Relaxed surfaces of Ba4P2Ni (I-42d)

Miller indices refer to the conventional cell with roughly a = 9.8 Å, c = 9.8 Å. A slab's termination, or an adsorbate's site, needn't be the most stable one. Unless it was free, the lattice is the bulk crystal's, which may come from another functional.

A (001) slab (48 Ba, 12 Ni and 24 P atoms), relaxed in r2SCAN with the first 38 atoms held:
84
Lattice="9.699 0 0 0 19.3981 0 0 0 30.4831" pbc="T T F"
Ni 4.85 4.85 12.176
Ni 4.85 14.549 12.176
Ba 4.173 1.795 12.794
Ba 5.526 7.904 12.794
Ba 4.173 11.494 12.794
Ba 5.526 17.603 12.794
P 7.274 1.214 13.399
P 2.425 8.485 13.399
P 7.274 10.913 13.399
P 2.425 18.184 13.399
Ba 0.676 1.795 14.004
Ba 9.023 7.904 14.004
Ba 0.676 11.494 14.004
Ba 9.023 17.603 14.004
Ni 0 4.85 14.623
Ni 0 14.549 14.623
Ba 6.644 4.173 15.242
Ba 3.055 5.526 15.242
Ba 6.644 13.872 15.242
Ba 3.055 15.225 15.242
P 3.635 2.425 15.847
P 6.064 7.274 15.847
P 3.635 12.124 15.847
P 6.064 16.973 15.847
Ba 6.644 0.676 16.452
Ba 3.055 9.023 16.452
Ba 6.644 10.375 16.452
Ba 3.055 18.722 16.452
Ni 0 0 17.07
Ni 0 9.699 17.07
Ba 0.676 3.055 17.689
Ba 9.023 6.644 17.689
Ba 0.676 12.754 17.689
Ba 9.023 16.343 17.689
P 7.274 3.635 18.294
P 2.425 6.064 18.294
P 7.274 13.334 18.294
P 2.425 15.763 18.294
Ba 0.594 12.783 7.985
Ba 9.107 16.309 7.986
P 7.4 13.745 8.495
P 2.299 15.347 8.494
Ba 3.16 2.954 8.867
Ba 6.541 6.746 8.867
Ba 4.456 12.651 9.098
Ba 5.246 16.432 9.098
Ni 5.06 9.826 9.961
Ni 4.641 19.273 9.952
P 5.585 3.947 10.278
P 4.115 5.753 10.276
Ba 7.573 0.902 10.366
Ba 2.126 8.796 10.363
Ba 7.979 10.415 10.438
Ba 1.723 18.681 10.44
P 1.301 11.903 10.817
P 8.397 17.189 10.817
P 0.908 2.374 10.857
P 8.793 7.328 10.858
Ba 7.828 14.06 11.563
Ba 1.87 15.032 11.562
Ba 8.094 4.256 11.912
Ba 1.606 5.443 11.911
Ba 4.222 2.994 18.949
Ba 5.447 6.699 18.897
Ba 4.253 12.699 18.91
Ba 5.477 16.419 18.967
Ni 4.848 19.391 19.122
Ba 7.863 0.536 20.148
Ba 1.771 8.972 20.096
Ba 7.933 10.426 20.094
Ba 1.826 18.867 20.139
Ni 4.847 9.709 20.259
P 0.832 2.414 20.721
P 8.86 16.985 20.721
P 8.74 7.32 20.862
P 0.959 12.084 20.866
Ba 7.884 4.308 21.222
Ba 1.813 15.096 21.223
Ba 1.886 5.277 21.317
Ba 7.811 14.118 21.315
Ni 4.999 5.341 21.623
Ni 4.7 14.068 21.614
Ba 6.044 7.708 22.523
Ba 3.651 11.693 22.53

A (100) slab (24 Ba, 6 Ni and 12 P atoms), relaxed in r2SCAN:
42
Lattice="9.699 0 0 0 9.7887 0 0 0 30.3485" pbc="T T F"
Ni 4.353 2.619 8.283
Ba 1.655 3.482 8.531
Ba 3.648 9.32 8.633
P 2.397 6.4 9.353
Ba 5.392 5.453 9.498
Ba 9.061 6.817 9.919
P 8.465 3.824 10.325
P 6.211 8.551 10.266
Ba 5.487 1.936 10.899
Ba 8.896 0.804 11.025
P 2.339 1.188 11.295
Ba 1.882 4.248 12.093
Ba 3.034 8.001 12.071
Ni 4.86 4.887 12.747
Ni 9.688 7.412 12.871
Ba 7.931 4.333 13.435
Ba 6.651 7.995 13.394
P 7.316 1.254 13.94
Ba 0.702 0.61 14.55
Ba 4.238 1.834 14.605
P 1.275 3.671 15.174
P 3.692 8.565 15.174
Ba 4.238 5.508 15.743
Ba 0.702 6.732 15.799
P 7.316 6.087 16.409
Ba 7.931 3.008 16.913
Ba 6.651 9.135 16.954
Ni 9.688 9.718 17.477
Ni 4.86 2.455 17.601
Ba 1.882 3.093 18.256
Ba 3.034 9.13 18.277
P 2.339 6.154 19.053
Ba 8.896 6.538 19.323
Ba 5.487 5.406 19.449
P 8.465 3.518 20.024
P 6.211 8.579 20.082
Ba 9.061 0.525 20.43
Ba 5.392 1.889 20.851
P 2.397 0.942 20.995
Ba 3.648 7.81 21.716
Ba 1.655 3.86 21.818
Ni 4.353 4.723 22.065

A (001) slab (24 Ba, 6 Ni and 12 P atoms), relaxed in r2SCAN with the first 17 atoms held:
42
Lattice="9.699 0 0 0 9.699 0 0 0 29.8645" pbc="T T F"
Ba 7.904 0.676 12.176
Ba 1.795 9.023 12.176
Ni 4.85 0 12.794
Ba 4.173 3.055 13.413
Ba 5.526 6.644 13.413
P 7.274 3.635 14.018
P 2.425 6.064 14.018
Ba 0.676 3.055 14.623
Ba 9.023 6.644 14.623
Ni 0 0 15.242
Ba 6.644 0.676 15.86
Ba 3.055 9.023 15.86
P 3.635 2.425 16.465
P 6.064 7.274 16.465
Ba 6.644 4.173 17.07
Ba 3.055 5.526 17.07
Ni 0 4.85 17.689
Ba 0.362 1.875 8.63
Ni 0 4.85 8.553
Ba 9.337 7.824 8.63
P 7.205 0.771 9.186
P 2.494 8.928 9.186
Ba 4.271 1.878 9.614
Ba 5.428 7.821 9.614
Ni 4.85 4.85 10.817
Ba 7.852 4.232 10.857
Ba 1.847 5.467 10.857
P 1.185 2.421 11.639
P 8.514 7.278 11.639
Ba 0.54 1.813 18.238
Ba 9.159 7.886 18.238
P 7.134 1.176 19.05
P 2.565 8.524 19.05
Ba 4.091 1.902 19.457
Ba 5.608 7.797 19.457
Ni 4.85 4.85 19.84
Ba 7.878 4.344 20.7
Ba 1.821 5.355 20.7
P 0.803 2.358 21.346
P 8.896 7.341 21.346
Ba 7.962 0.542 21.875
Ba 1.737 9.157 21.875

A (112) slab (24 Ba, 6 Ni and 12 P atoms), relaxed in r2SCAN with the first 18 atoms held:
42
Lattice="8.4256 0 0 0 13.7165 0 0 0 27.3001" pbc="T T F"
Ba 5.246 1.682 11.432
Ba 1.033 8.605 11.432
Ba 3.749 11.078 11.884
Ba 7.962 12.925 11.884
Ba 2.321 5.111 12.351
Ba 6.534 5.176 12.351
P 8.336 2.573 12.894
P 4.123 7.714 12.894
Ba 2.381 0.791 13.914
Ba 6.594 9.496 13.914
P 1.304 11.143 13.889
P 5.517 12.86 13.889
Ni 4.109 3.429 14.387
Ni 8.322 6.858 14.387
Ba 6.616 1.747 15.416
Ba 2.403 8.54 15.416
Ba 0.906 4.22 15.868
Ba 5.119 6.067 15.868
Ba 6.34 3.737 8.059
Ba 2.128 6.55 8.059
Ba 0.709 11.836 8.52
Ba 4.922 12.167 8.52
P 7.117 0.756 8.895
P 2.904 9.531 8.895
P 3.981 4.545 9.715
P 8.193 5.743 9.715
Ba 1.162 2.546 9.922
Ba 5.374 7.742 9.922
Ni 6.978 10.538 10.237
Ni 2.766 13.466 10.237
Ba 7.975 11.913 16.609
Ba 3.762 12.091 16.609
P 1.521 1.03 16.889
P 5.734 9.258 16.889
P 6.83 4.268 17.749
P 2.618 6.02 17.749
Ni 5.862 0.328 18.056
Ba 3.913 3.003 18.139
Ba 8.126 7.284 18.139
Ni 1.65 9.96 18.056
Ba 7.965 1.757 19.123
Ba 3.753 8.53 19.123

A (211) slab (24 Ba, 6 Ni and 12 P atoms), relaxed in r2SCAN with the first 16 atoms held:
42
Lattice="8.4256 0 0 0.1037 13.7797 0 0 0 27.6153" pbc="T T F"
Ba 1.728 5.103 11.784
Ba 5.919 6.882 11.866
Ba 7.474 12.809 12.343
Ba 3.261 12.841 12.4
Ni 1.37 1.665 12.845
P 5.648 10.276 12.844
Ba 7.289 3.394 13.792
P 4.199 5.106 13.837
Ni 8.426 6.827 13.837
Ba 3.203 8.505 13.786
P 5.569 0.796 14.331
P 1.436 11.13 14.334
Ba 3.098 2.567 15.369
Ba 7.416 9.424 15.388
Ba 4.571 11.972 15.75
Ba 0.336 13.751 15.831
Ba 3.508 0.438 8.184
Ba 0.551 5.966 8.533
Ba 4.747 5.616 8.559
P 2.575 3.369 8.931
Ni 6.793 7.912 9.057
Ba 0.076 1.582 9.729
Ba 4.527 10.206 9.772
P 1.677 12.362 9.78
Ni 5.579 13.679 10.056
P 2.83 7.589 10.274
P 7.027 4.296 10.447
Ba 0.401 9.606 10.81
Ba 4.535 2.53 11.404
Ba 5.974 5.967 16.253
Ba 1.916 5.983 16.816
Ni 4.083 8.83 16.838
P 8.401 3.324 17.14
Ni 2.856 0.013 17.673
Ba 5.86 1.315 17.676
P 7.097 11.939 17.771
Ba 1.438 10.427 17.856
P 4.291 4.095 18.313
P 8.056 7.7 18.275
Ba 2.051 2.155 19.149
Ba 5.764 9.53 19.08
Ba 7.07 4.976 19.466

A (103) slab (64 Ba, 16 Ni and 32 P atoms), relaxed in r2SCAN with the first 34 atoms held:
112
Lattice="16.0976 0 0 -5.8438 18.4969 0 0 0 28.1991" pbc="T T F"
Ba 8.248 5.809 11.823
Ba 5.326 15.058 11.823
Ba 3.194 1.718 12.554
Ba 0.273 10.967 12.554
P 5.945 8.237 12.954
P 3.023 17.486 12.954
Ba 11.942 4.482 13.355
Ba 9.02 13.73 13.355
Ni 0.825 0.261 14.114
P 12.535 1.417 14.113
Ba 5.455 4.927 14.085
Ni -2.096 9.509 14.114
P 9.613 10.666 14.113
Ba 2.533 14.175 14.085
Ba 9.105 2.167 14.499
P 2.294 4.537 14.501
Ba -0.377 6.849 14.485
Ba 11.256 7.933 14.502
Ba 3.152 7.964 14.516
Ba 6.183 11.416 14.499
P -0.628 13.786 14.501
Ba -3.299 16.097 14.485
Ba 0.23 17.212 14.516
Ba 8.334 17.181 14.502
Ni 5.952 1.881 14.887
Ba -0.518 3.04 14.916
P 8.88 5.348 14.888
Ni 3.03 11.129 14.887
Ba -3.44 12.288 14.916
P 5.958 14.597 14.888
Ba 7.604 8.197 15.646
Ba 4.683 17.446 15.646
P 13.277 5.468 16.047
P 10.355 14.716 16.047
Ba -3.281 11.896 7.686
Ba 6.918 10.074 7.909
Ba -0.355 3.492 8.292
P 3.728 10.275 8.331
Ba 8.408 17.611 8.266
Ba 3.878 3.014 8.445
Ba 10.37 7.749 8.373
Ba 1.144 12.168 8.375
P 6.337 0.816 8.484
Ba 4.677 13.354 8.47
Ni 1.959 5.522 8.557
P 10.094 10.675 8.622
Ba 7.753 3.472 8.713
Ba 1.211 8.373 8.66
Ba -2.11 17.624 8.687
P 13.197 1.807 8.949
Ni 7.582 7.348 8.966
P -3.541 14.685 9.027
Ba 9.561 13.648 9.168
Ba 11.94 4.456 9.625
P -1.213 10.627 9.649
P 1.492 1.31 9.683
Ni 7.269 15.076 9.85
Ba 4.64 7.131 10.138
Ni 6.754 12.817 10.312
Ba 1.54 16.633 10.3
P 2.283 13.537 10.838
P 5.339 4.144 10.932
Ba -1.767 7.701 11.002
Ni -4.168 13.889 11.006
Ni 9.627 3.194 11.119
Ba -4.657 16.86 11.147
P 8.143 16.598 11.191
Ba 11.261 0.504 11.308
Ba 11.952 10.748 11.326
Ba 1.618 5.012 11.402
P 11.163 7.327 11.36
Ba 8.374 9.631 11.413
Ba 3.959 10.692 11.422
Ba -1.329 14.125 11.351
Ba 6.748 1.328 11.588
Ba 14.884 1.443 11.558
Ni -1.45 4.668 11.575
P 1.581 8.158 11.826
P -1.362 17.294 11.772
Ni 13.067 0.578 16.09
Ba 0.248 11.056 16.202
Ba 2.818 1.384 16.276
P 5.346 2.908 16.684
Ni 2.231 16.12 16.834
Ba 9.844 11.266 17.197
Ba -2.669 8.617 17.326
P -2.198 16.991 17.38
Ba 2.838 5.002 17.499
Ba 7.646 14.595 17.504
Ni 5.459 7.198 17.58
Ba 4.132 13.614 17.646
Ba -0.128 14.511 17.605
P 9.416 2.068 17.737
Ba 13.256 2.633 17.668
Ba 7.407 4.641 17.71
P 0.526 8.06 17.663
Ba 10.761 5.153 17.763
Ni 9.824 8.236 17.798
P 6.626 11.341 17.757
Ba 10.31 18.19 17.776
Ba 6.712 0.373 17.898
P 0.461 2.83 17.942
P 7.223 17.748 17.899
Ba 3.561 9.673 17.992
P -2.589 11.758 18.018
Ba -3.828 14.61 18.497
P 1.771 12.122 18.778
Ba -0.971 5.377 18.855
Ba 7.388 8.807 19.312
Ba 11.105 0.828 19.82
Ni 12.466 3.842 19.928
Ba -0.355 10.462 19.892

A (103) slab (64 Ba, 16 Ni and 32 P atoms), relaxed in r2SCAN with the first 34 atoms held:
112
Lattice="16.0976 0 0 -5.8438 18.4969 0 0 0 28.1991" pbc="T T F"
Ba 8.248 5.809 11.823
Ba 5.326 15.058 11.823
Ba 3.194 1.718 12.554
Ba 0.273 10.967 12.554
P 5.945 8.237 12.954
P 3.023 17.486 12.954
Ba 11.942 4.482 13.355
Ba 9.02 13.73 13.355
Ni 0.825 0.261 14.114
P 12.535 1.417 14.113
Ba 5.455 4.927 14.085
Ni -2.096 9.509 14.114
P 9.613 10.666 14.113
Ba 2.533 14.175 14.085
Ba 9.105 2.167 14.499
P 2.294 4.537 14.501
Ba -0.377 6.849 14.485
Ba 11.256 7.933 14.502
Ba 3.152 7.964 14.516
Ba 6.183 11.416 14.499
P -0.628 13.786 14.501
Ba -3.299 16.097 14.485
Ba 0.23 17.212 14.516
Ba 8.334 17.181 14.502
Ni 5.952 1.881 14.887
Ba -0.518 3.04 14.916
P 8.88 5.348 14.888
Ni 3.03 11.129 14.887
Ba -3.44 12.288 14.916
P 5.958 14.597 14.888
Ba 7.604 8.197 15.646
Ba 4.683 17.446 15.646
P 13.277 5.468 16.047
P 10.355 14.716 16.047
Ba -3.261 11.852 7.675
Ba 6.943 9.835 7.817
Ba -0.374 3.556 8.322
P 3.782 10.213 8.341
Ba 8.716 17.771 8.345
Ba 3.816 2.943 8.44
Ba 10.415 7.716 8.365
Ba 1.196 12.142 8.369
P 6.314 0.805 8.478
Ni 1.97 5.495 8.55
P 10.072 10.637 8.577
Ba 4.795 13.234 8.565
Ba 7.674 3.51 8.684
Ba 1.222 8.352 8.657
Ba -2.108 17.567 8.659
Ni 7.598 7.248 8.917
P 13.216 1.839 8.986
Ba 9.59 13.622 9.044
P -3.523 14.65 9.005
P 1.386 1.172 9.561
Ba 11.871 4.44 9.623
P -1.187 10.623 9.636
Ni 7.407 15.041 9.961
Ba 4.67 7.104 10.111
Ba 1.534 16.624 10.306
Ni 6.834 12.817 10.432
P 2.331 13.529 10.816
P 5.253 4.107 10.942
Ba -1.767 7.703 11.004
Ni -4.163 13.844 10.971
Ni 9.59 3.189 11.105
P 8.144 16.663 11.214
Ba -4.64 16.809 11.166
Ba 11.273 0.504 11.3
Ba 11.943 10.732 11.318
Ba -1.33 14.107 11.345
Ba 1.648 5.041 11.419
P 11.156 7.324 11.356
Ba 8.361 9.657 11.4
Ni -1.441 4.67 11.544
Ba 3.943 10.627 11.457
Ba 6.746 1.331 11.568
Ba 14.899 1.474 11.6
P 1.577 8.16 11.817
P -1.37 17.285 11.765
Ni 13.071 0.566 16.087
Ba 0.257 11.045 16.202
Ba 2.809 1.377 16.288
P 5.343 2.891 16.683
Ni 2.228 16.117 16.824
Ba 9.845 11.25 17.202
Ba -2.683 8.616 17.342
P -2.192 16.985 17.374
Ba 2.841 5.011 17.503
Ni 5.432 7.184 17.535
Ba 7.646 14.59 17.503
Ba 4.135 13.594 17.643
Ba -0.129 14.499 17.605
P 9.415 2.067 17.736
Ba 13.232 2.638 17.656
Ba 7.4 4.639 17.704
P 0.526 8.051 17.653
Ba 10.754 5.172 17.766
Ni 9.837 8.236 17.779
P 6.625 11.334 17.751
Ba 10.294 18.193 17.791
Ba 6.718 0.362 17.908
P 0.452 2.826 17.938
P 7.214 17.747 17.905
Ba 3.566 9.649 18.007
P -2.582 11.761 18.014
Ba -3.829 14.609 18.495
P 1.771 12.111 18.778
Ba -0.974 5.374 18.854
Ba 7.38 8.8 19.324
Ba 11.103 0.834 19.827
Ni 12.461 3.85 19.922
Ba -0.355 10.454 19.892
